Relaxed crystal structures

Na3Bi2SbSe6 (C2/m), relaxed in r2SCAN+rVV10:
{"group": "C2/m", "cell": {"a": 7.191, "b": 12.456, "c": 7.371, "beta": 108.98}, "sites": [["Sb", "2a", 0, 0, 0], ["Bi", "4g", 0, 0.3335, 0], ["Na", "2d", 0, 0.5, 0.5], ["Na", "4h", 0, 0.1674, 0.5], ["Se", "4i", 0.7527, 0, 0.241], ["Se", "8j", 0.2444, 0.1638, 0.2416]]}

K3Bi2SbSe6 (C2/m), relaxed in r2SCAN+rVV10:
{"group": "C2/m", "cell": {"a": 7.327, "b": 12.685, "c": 8.024, "beta": 107.68}, "sites": [["Sb", "2a", 0, 0, 0], ["Bi", "4g", 0, 0.3336, 0], ["K", "2d", 0, 0.5, 0.5], ["K", "4h", 0, 0.1681, 0.5], ["Se", "4i", 0.7438, 0, 0.215], ["Se", "8j", 0.2353, 0.1639, 0.2145]]}

LiBiSe2 (R-3m), relaxed in r2SCAN:
{"group": "R-3m", "cell": {"a": 4.117, "c": 19.863}, "sites": [["Li", "3a", 0, 0, 0], ["Bi", "3b", 0, 0, 0.5], ["Se", "6c", 0, 0, 0.2544]]}

Li4Bi3SbSe8 (R-3m), relaxed in r2SCAN+rVV10:
{"group": "R-3m", "cell": {"a": 8.137, "c": 19.841}, "sites": [["Sb", "3a", 0, 0, 0], ["Bi", "9d", 0.5, 0, 0.5], ["Li", "3b", 0, 0, 0.5], ["Li", "9e", 0.5, 0, 0], ["Se", "6c", 0, 0, 0.2552], ["Se", "18h", 0.1711, 0.8289, 0.0803]]}

Li2Bi2TeSe3 (R-3m), relaxed in r2SCAN+rVV10:
{"group": "R-3m", "cell": {"a": 8.341, "c": 20.272}, "sites": [["Bi", "3a", 0, 0, 0], ["Bi", "9d", 0.5, 0, 0.5], ["Li", "3b", 0, 0, 0.5], ["Li", "9e", 0.5, 0, 0], ["Te", "6c", 0, 0, 0.2616], ["Se", "18h", 0.1687, 0.8313, 0.0834]]}

Li3AgBi4Se8 (R-3m), relaxed in r2SCAN+rVV10:
{"group": "R-3m", "cell": {"a": 8.172, "c": 20.057}, "sites": [["Bi", "3a", 0, 0, 0], ["Bi", "9d", 0.5, 0, 0.5], ["Ag", "3b", 0, 0, 0.5], ["Li", "9e", 0.5, 0, 0], ["Se", "6c", 0, 0, 0.2543], ["Se", "18h", 0.1722, 0.8278, 0.0817]]}

Li4Bi3SbSe8 (R-3m), relaxed in r2SCAN:
{"group": "R-3m", "cell": {"a": 8.182, "c": 19.953}, "sites": [["Sb", "3a", 0, 0, 0], ["Bi", "9d", 0.5, 0, 0.5], ["Li", "3b", 0, 0, 0.5], ["Li", "9e", 0.5, 0, 0], ["Se", "6c", 0, 0, 0.2544], ["Se", "18h", 0.17, 0.83, 0.0805]]}

Li4Bi3SbSe8 (P3m1), relaxed in r2SCAN+rVV10:
{"group": "P3m1", "cell": {"a": 8.272, "c": 6.999}, "sites": [["Sb", "1a", 0, 0, 0.012], ["Bi", "3d", 0.5011, 0.4989, -0.0074], ["Se", "3d", 0.162, 0.838, 0.2215], ["Se", "1c", "2/3", "1/3", 0.22], ["Se", "3d", 0.8319, 0.1681, 0.7338], ["Se", "1b", "1/3", "2/3", 0.7254], ["Li", "3d", 0.1641, 0.8359, 0.5865], ["Li", "1c", "2/3", "1/3", 0.5836]]}
